Relaxed structures: Fm-3m MgO(100) on I-43m Ca4Al6O13(100)

9 cells of MgO(100) on 1 of Ca4Al6O13(100), with [01-1] along [001]; the film is strained by −1.1% and −1.1% in the plane and +0.8% along its normal. The learned potential PET-MAD placed the film on the substrate, for up to three pairs of terminations. DFT then relaxed up to 6 Å on each side of the interface, with the rest of the substrate held and the rest of the film rigid, and the same atoms of each slab alone.

The interface (30 Al, 20 Ca, 81 Mg and 146 O atoms), relaxed in r2SCAN+rVV10:
277
Lattice="8.7841 0 0 0 8.7841 0 0 0 56" pbc="T T F"
Ca 3.032 1.887 7.648
O 0.798 2.04 7.572
Al 0.293 3.564 8.142
O 1.289 4.854 8.574
O 4.991 1.2 8.668
O 7.483 3.464 8.73
Ca 7.353 1.173 8.771
O 5.714 5.687 9.23
O 3.197 3.094 9.395
Al 2.229 4.425 9.977
Al 6.621 4.373 9.951
Al 4.478 2.107 10.087
Al 4.611 6.43 10.244
O 8.444 0.33 10.419
O 3.149 5.717 10.745
O 5.654 3.172 10.828
O 7.582 5.138 11.209
O 3.624 1.178 11.309
O 1.282 3.696 11.273
O 5.221 7.58 11.332
Ca 1.317 1.418 11.418
Ca 7.533 7.421 11.438
Al 0.001 4.402 12.231
Al 4.389 8.777 12.323
Ca 5.776 3.036 13.091
Ca 2.992 5.713 13.095
O 8.02 3.184 13.232
O 0.766 5.644 13.209
O 5.582 0.815 13.294
O 3.183 7.943 13.278
O 1.229 1.229 13.68
O 7.555 7.555 13.68
Al 2.196 0 14.467
Al 6.588 0 14.467
Al 0 2.196 14.467
O 4.392 4.392 14.467
Al 0 6.588 14.467
O 7.555 1.229 15.254
O 1.229 7.555 15.254
O 3.163 0.787 15.696
O 0.787 3.163 15.696
O 7.997 5.621 15.696
O 5.621 7.997 15.696
Ca 3.043 3.043 15.816
Ca 5.742 5.742 15.816
Al 4.392 0 16.663
Al 0 4.392 16.663
Ca 7.434 1.349 17.509
Ca 1.349 7.434 17.509
O 5.179 1.229 17.629
O 7.555 3.605 17.629
O 1.229 5.179 17.629
O 3.605 7.555 17.629
O 3.163 3.163 18.072
O 5.621 5.621 18.072
O 0 0 18.859
Al 4.392 2.196 18.859
Al 2.196 4.392 18.859
Al 6.588 4.392 18.859
Al 4.392 6.588 18.859
O 5.621 3.163 19.646
O 3.163 5.621 19.646
O 3.605 1.229 20.088
O 1.229 3.605 20.088
O 7.555 5.179 20.088
O 5.179 7.555 20.088
Ca 1.349 1.349 20.208
Ca 7.434 7.434 20.208
Al 4.392 0 21.055
Al 0 4.392 21.055
Ca 5.742 3.043 21.901
Ca 3.043 5.742 21.901
O 5.621 0.787 22.021
O 7.997 3.163 22.021
O 0.787 5.621 22.021
O 3.163 7.997 22.021
O 1.229 1.229 22.464
O 7.555 7.555 22.464
Al 2.196 0 23.251
Al 6.588 0 23.251
Al 0 2.196 23.251
O 4.392 4.392 23.251
Al 0 6.588 23.251
O 7.555 1.229 24.038
O 1.229 7.555 24.038
O 3.213 0.783 24.469
Ca 2.966 3.032 24.534
O 0.707 3.16 24.532
O 8.009 5.654 24.514
O 5.621 7.933 24.456
Ca 5.779 5.687 24.734
Al 4.402 8.712 25.441
Al 8.714 4.396 25.513
Ca 1.215 7.336 26.234
Ca 7.518 1.454 26.255
O 3.56 7.424 26.326
O 7.409 3.73 26.462
O 1.13 5.105 26.544
O 5.193 1.028 26.564
O 3.143 3.234 26.756
O 0.218 0.171 27.209
O 5.655 5.719 27.152
Al 4.102 6.304 27.485
Al 4.206 2.143 27.593
Al 2.105 4.291 27.743
Al 6.503 4.329 27.874
O 5.493 3.01 28.36
O 3.01 5.58 28.529
Ca 1.326 0.962 28.857
O 3.641 1.063 28.851
O 1.282 3.282 28.884
Ca 5.962 0.807 29.088
O 7.485 4.729 29.285
O 7.845 1.8 29.523
Al 8.52 3.382 29.633
O 5.797 0.485 31.413
Mg 7.187 4.995 31.377
Mg 4.282 2.007 31.535
O 8.777 3.48 31.451
Mg 7.285 1.931 31.563
O 5.794 3.433 31.628
Mg 4.327 4.905 31.607
Mg 1.466 4.96 31.648
O 5.776 6.417 31.598
O 0.015 0.483 31.713
O 2.84 0.508 31.685
O 2.861 3.457 31.691
O 2.881 6.389 31.694
O 8.748 6.38 31.661
Mg 4.298 7.83 31.668
Mg 7.312 7.812 31.707
Mg 1.458 1.983 31.788
Mg 1.423 7.809 31.772
O 4.351 1.967 33.742
O 7.278 1.976 33.71
Mg 5.811 3.449 33.688
O 7.27 4.906 33.749
Mg 5.807 6.357 33.739
Mg 2.89 0.519 33.784
Mg 5.799 0.531 33.77
Mg 8.736 0.513 33.787
O 1.398 2.005 33.795
Mg 2.899 3.456 33.765
Mg 8.707 3.471 33.778
O 1.402 4.899 33.766
O 4.347 4.915 33.77
Mg 8.721 6.349 33.759
Mg 2.888 6.365 33.783
O 1.417 7.827 33.821
O 4.357 7.85 33.764
O 7.254 7.847 33.761
O 2.881 0.521 35.883
O 5.808 0.522 35.875
O 8.727 0.52 35.885
Mg 1.412 1.986 35.888
Mg 4.347 1.987 35.874
Mg 7.265 1.986 35.88
O 2.881 3.444 35.879
O 5.807 3.439 35.87
O 8.726 3.445 35.882
Mg 1.412 4.908 35.881
Mg 4.351 4.905 35.876
Mg 7.26 4.908 35.874
O 2.882 6.37 35.887
O 5.806 6.375 35.88
O 8.727 6.37 35.883
Mg 1.412 7.832 35.888
Mg 4.346 7.835 35.883
Mg 7.266 7.833 35.882
Mg 2.876 0.516 37.997
Mg 5.805 0.516 37.997
Mg 8.732 0.516 37.997
O 1.412 1.98 37.997
O 4.34 1.98 37.997
O 7.269 1.98 37.997
Mg 2.876 3.444 37.997
Mg 5.805 3.444 37.997
Mg 8.732 3.444 37.997
O 1.412 4.908 37.997
O 4.34 4.908 37.997
O 7.269 4.908 37.997
Mg 2.876 6.372 37.997
Mg 5.805 6.372 37.997
Mg 8.732 6.372 37.997
O 1.412 7.836 37.997
O 4.34 7.836 37.997
O 7.269 7.836 37.997
O 2.876 0.516 40.107
O 5.805 0.516 40.107
O 8.732 0.516 40.107
Mg 1.412 1.98 40.107
Mg 4.34 1.98 40.107
Mg 7.269 1.98 40.107
O 2.876 3.444 40.107
O 5.805 3.444 40.107
O 8.732 3.444 40.107
Mg 1.412 4.908 40.107
Mg 4.34 4.908 40.107
Mg 7.269 4.908 40.107
O 2.876 6.372 40.107
O 5.805 6.372 40.107
O 8.732 6.372 40.107
Mg 1.412 7.836 40.107
Mg 4.34 7.836 40.107
Mg 7.269 7.836 40.107
Mg 2.876 0.516 42.216
Mg 5.805 0.516 42.216
Mg 8.732 0.516 42.216
O 1.412 1.98 42.216
O 4.34 1.98 42.216
O 7.269 1.98 42.216
Mg 2.876 3.444 42.216
Mg 5.805 3.444 42.216
Mg 8.732 3.444 42.216
O 1.412 4.908 42.216
O 4.34 4.908 42.216
O 7.269 4.908 42.216
Mg 2.876 6.372 42.216
Mg 5.805 6.372 42.216
Mg 8.732 6.372 42.216
O 1.412 7.836 42.216
O 4.34 7.836 42.216
O 7.269 7.836 42.216
O 2.875 0.516 44.31
O 5.803 0.516 44.31
O 8.731 0.516 44.31
Mg 1.411 1.98 44.329
Mg 4.339 1.98 44.329
Mg 7.267 1.98 44.329
O 2.875 3.444 44.31
O 5.803 3.444 44.31
O 8.731 3.444 44.31
Mg 1.411 4.908 44.329
Mg 4.339 4.908 44.329
Mg 7.267 4.908 44.329
O 2.875 6.372 44.31
O 5.803 6.372 44.31
O 8.731 6.372 44.31
Mg 1.411 7.836 44.329
Mg 4.339 7.836 44.329
Mg 7.267 7.836 44.329
Mg 2.874 0.516 46.434
Mg 5.802 0.516 46.434
Mg 8.73 0.516 46.434
O 1.41 1.98 46.416
O 4.338 1.98 46.416
O 7.266 1.98 46.416
Mg 2.874 3.444 46.434
Mg 5.802 3.444 46.434
Mg 8.73 3.444 46.434
O 1.41 4.908 46.416
O 4.338 4.908 46.416
O 7.266 4.908 46.416
Mg 2.874 6.372 46.434
Mg 5.802 6.372 46.434
Mg 8.73 6.372 46.434
O 1.41 7.836 46.416
O 4.338 7.836 46.416
O 7.266 7.836 46.416
O 2.874 0.516 48.549
O 5.802 0.516 48.549
O 8.73 0.516 48.549
Mg 1.41 1.98 48.535
Mg 4.338 1.98 48.535
Mg 7.266 1.98 48.535
O 2.874 3.444 48.549
O 5.802 3.444 48.549
O 8.73 3.444 48.549
Mg 1.41 4.908 48.535
Mg 4.338 4.908 48.535
Mg 7.266 4.908 48.535
O 2.874 6.372 48.549
O 5.802 6.372 48.549
O 8.73 6.372 48.549
Mg 1.41 7.836 48.535
Mg 4.338 7.836 48.535
Mg 7.266 7.836 48.535

The strained slab of Fm-3m MgO(100) alone (81 Mg and 81 O atoms), relaxed in r2SCAN+rVV10:
162
Lattice="8.7841 0 0 0 8.7841 0 0 0 30.24" pbc="T T F"
O 2.848 0.465 6.644
O 5.776 0.465 6.644
O 8.704 0.465 6.644
O 2.848 3.393 6.644
O 5.776 3.393 6.644
O 8.704 3.393 6.644
O 2.848 6.321 6.644
O 5.776 6.321 6.644
O 8.704 6.321 6.644
Mg 1.384 1.929 6.684
Mg 4.312 1.929 6.684
Mg 7.24 1.929 6.684
Mg 1.384 4.857 6.684
Mg 4.312 4.857 6.684
Mg 7.24 4.857 6.684
Mg 1.384 7.785 6.684
Mg 4.312 7.785 6.684
Mg 7.24 7.785 6.684
Mg 2.848 0.465 8.778
Mg 5.777 0.465 8.778
Mg 8.704 0.465 8.778
O 1.385 1.929 8.785
O 4.312 1.929 8.785
O 7.24 1.929 8.785
Mg 2.848 3.393 8.778
Mg 5.777 3.393 8.778
Mg 8.704 3.393 8.778
O 1.385 4.857 8.785
O 4.312 4.857 8.785
O 7.24 4.857 8.785
Mg 2.848 6.321 8.778
Mg 5.777 6.321 8.778
Mg 8.704 6.321 8.778
O 1.385 7.785 8.785
O 4.312 7.785 8.785
O 7.24 7.785 8.785
O 2.849 0.465 10.896
O 5.777 0.465 10.896
O 8.705 0.465 10.896
Mg 1.385 1.929 10.897
Mg 4.313 1.929 10.897
Mg 7.241 1.929 10.897
O 2.849 3.393 10.896
O 5.777 3.393 10.896
O 8.705 3.393 10.896
Mg 1.385 4.857 10.897
Mg 4.313 4.857 10.897
Mg 7.241 4.857 10.897
O 2.849 6.321 10.896
O 5.777 6.321 10.896
O 8.705 6.321 10.896
Mg 1.385 7.785 10.897
Mg 4.313 7.785 10.897
Mg 7.241 7.785 10.897
Mg 2.849 0.465 13.01
Mg 5.777 0.465 13.01
Mg 8.705 0.465 13.01
O 1.385 1.929 13.01
O 4.313 1.929 13.01
O 7.241 1.929 13.01
Mg 2.849 3.393 13.01
Mg 5.777 3.393 13.01
Mg 8.705 3.393 13.01
O 1.385 4.857 13.01
O 4.313 4.857 13.01
O 7.241 4.857 13.01
Mg 2.849 6.321 13.01
Mg 5.777 6.321 13.01
Mg 8.705 6.321 13.01
O 1.385 7.785 13.01
O 4.313 7.785 13.01
O 7.241 7.785 13.01
O 2.849 0.465 15.12
O 5.777 0.465 15.12
O 8.705 0.465 15.12
Mg 1.385 1.929 15.12
Mg 4.313 1.929 15.12
Mg 7.241 1.929 15.12
O 2.849 3.393 15.12
O 5.777 3.393 15.12
O 8.705 3.393 15.12
Mg 1.385 4.857 15.12
Mg 4.313 4.857 15.12
Mg 7.241 4.857 15.12
O 2.849 6.321 15.12
O 5.777 6.321 15.12
O 8.705 6.321 15.12
Mg 1.385 7.785 15.12
Mg 4.313 7.785 15.12
Mg 7.241 7.785 15.12
Mg 2.849 0.465 17.23
Mg 5.777 0.465 17.23
Mg 8.705 0.465 17.23
O 1.385 1.929 17.23
O 4.313 1.929 17.23
O 7.241 1.929 17.23
Mg 2.849 3.393 17.23
Mg 5.777 3.393 17.23
Mg 8.705 3.393 17.23
O 1.385 4.857 17.23
O 4.313 4.857 17.23
O 7.241 4.857 17.23
Mg 2.849 6.321 17.23
Mg 5.777 6.321 17.23
Mg 8.705 6.321 17.23
O 1.385 7.785 17.23
O 4.313 7.785 17.23
O 7.241 7.785 17.23
O 2.847 0.465 19.324
O 5.775 0.465 19.324
O 8.703 0.465 19.324
Mg 1.383 1.929 19.343
Mg 4.311 1.929 19.343
Mg 7.239 1.929 19.343
O 2.847 3.393 19.324
O 5.775 3.393 19.324
O 8.703 3.393 19.324
Mg 1.383 4.857 19.343
Mg 4.311 4.857 19.343
Mg 7.239 4.857 19.343
O 2.847 6.321 19.324
O 5.775 6.321 19.324
O 8.703 6.321 19.324
Mg 1.383 7.785 19.343
Mg 4.311 7.785 19.343
Mg 7.239 7.785 19.343
Mg 2.846 0.465 21.448
Mg 5.774 0.465 21.448
Mg 8.702 0.465 21.448
O 1.382 1.929 21.429
O 4.31 1.929 21.429
O 7.238 1.929 21.429
Mg 2.846 3.393 21.448
Mg 5.774 3.393 21.448
Mg 8.702 3.393 21.448
O 1.382 4.857 21.429
O 4.31 4.857 21.429
O 7.238 4.857 21.429
Mg 2.846 6.321 21.448
Mg 5.774 6.321 21.448
Mg 8.702 6.321 21.448
O 1.382 7.785 21.429
O 4.31 7.785 21.429
O 7.238 7.785 21.429
Mg 1.382 1.929 23.549
Mg 4.31 1.929 23.549
Mg 7.238 1.929 23.549
Mg 1.382 4.857 23.549
Mg 4.31 4.857 23.549
Mg 7.238 4.857 23.549
Mg 1.382 7.785 23.549
Mg 4.31 7.785 23.549
Mg 7.238 7.785 23.549
O 2.847 0.465 23.562
O 5.774 0.465 23.562
O 8.703 0.465 23.562
O 2.847 3.393 23.562
O 5.774 3.393 23.562
O 8.703 3.393 23.562
O 2.847 6.321 23.562
O 5.774 6.321 23.562
O 8.703 6.321 23.562
